Relaxed surfaces of Ti2MoCu (Fm-3m)

Miller indices refer to the conventional cell with roughly a = 6.2 Å. A slab's termination, or an adsorbate's site, needn't be the most stable one. Unless it was free, the lattice is the bulk crystal's, which may come from another functional.

A (110) slab (4 Cu, 4 Mo and 8 Ti atoms), relaxed in RPBE:
16
Lattice="4.4421 0 0 0 6.2821 0 0 0 21.3632" pbc="T T F"
Mo 0 0 7.431
Ti 2.221 1.531 7.424
Cu 0 3.141 7.443
Ti 2.221 4.752 7.424
Ti 0 1.52 9.536
Mo 2.221 3.141 9.521
Ti 0 4.762 9.536
Cu 2.221 0 9.641
Cu 0 3.141 11.723
Mo 0 0 11.843
Ti 2.221 1.621 11.827
Ti 2.221 4.661 11.827
Cu 2.221 0 13.92
Ti 0 1.61 13.939
Mo 2.221 3.141 13.932
Ti 0 4.672 13.939

A (110) slab with CO added as an adsorbate (1 C, 8 Cu, 8 Mo, 1 O and 16 Ti atoms), relaxed in RPBE with the first 16 atoms held:
34
Lattice="4.4421 6.2821 0 -4.4421 6.2821 0 0 0 21.3632" pbc="T T F"
Mo 0 0 6.181
Cu 0 3.141 6.193
Ti -2.221 4.752 6.174
Ti 2.221 4.752 6.174
Mo 0 6.282 6.181
Ti -2.221 7.813 6.174
Ti 2.221 7.813 6.174
Cu 0 9.423 6.193
Ti 0 1.52 8.286
Mo -2.221 3.141 8.271
Mo 2.221 3.141 8.271
Ti 0 4.762 8.286
Ti 0 7.802 8.286
Ti 0 11.044 8.286
Cu -2.221 6.282 8.391
Cu 2.221 6.282 8.391
Cu 0.012 3.141 10.472
Ti -2.223 4.662 10.567
Ti 2.215 4.696 10.562
Mo -4.438 6.279 10.57
Mo 0.004 6.285 10.57
Ti -2.227 7.868 10.562
Ti 2.219 7.902 10.567
Cu -0.023 9.424 10.57
Ti -0.044 1.584 12.687
Ti -0.044 4.698 12.687
Cu 2.24 6.234 12.654
Cu -2.202 6.33 12.654
Ti 0.08 7.821 12.699
Mo 2.148 9.424 12.711
Ti 0.08 11.026 12.7
Mo -2.153 9.423 12.807
C 0.799 3.141 14.034
O -0.471 3.14 14.327

A (110) slab with CO added as an adsorbate (1 C, 8 Cu, 8 Mo, 1 O and 16 Ti atoms), relaxed in RPBE with the first 16 atoms held:
34
Lattice="4.4421 6.2821 0 -4.4421 6.2821 0 0 0 21.3632" pbc="T T F"
Mo 0 0 6.181
Cu 0 3.141 6.193
Ti -2.221 4.752 6.174
Ti 2.221 4.752 6.174
Mo 0 6.282 6.181
Ti -2.221 7.813 6.174
Ti 2.221 7.813 6.174
Cu 0 9.423 6.193
Ti 0 1.52 8.286
Mo -2.221 3.141 8.271
Mo 2.221 3.141 8.271
Ti 0 4.762 8.286
Ti 0 7.802 8.286
Ti 0 11.044 8.286
Cu -2.221 6.282 8.391
Cu 2.221 6.282 8.391
Cu 0.062 3.141 10.513
Ti 2.221 4.766 10.522
Ti -2.221 7.798 10.522
Cu -0.062 9.423 10.513
Mo 0 0 10.607
Ti -2.221 4.634 10.584
Mo 0 6.282 10.607
Ti 2.221 7.931 10.584
Ti 0.014 1.62 12.743
Mo -2.221 3.141 12.686
Mo 2.221 3.141 12.738
Ti 0.014 4.663 12.743
Cu -2.221 6.263 12.661
Cu 2.221 6.302 12.661
Ti -0.014 7.902 12.743
Ti -0.014 10.945 12.743
C 2.221 3.143 14.751
O 2.221 3.145 15.925
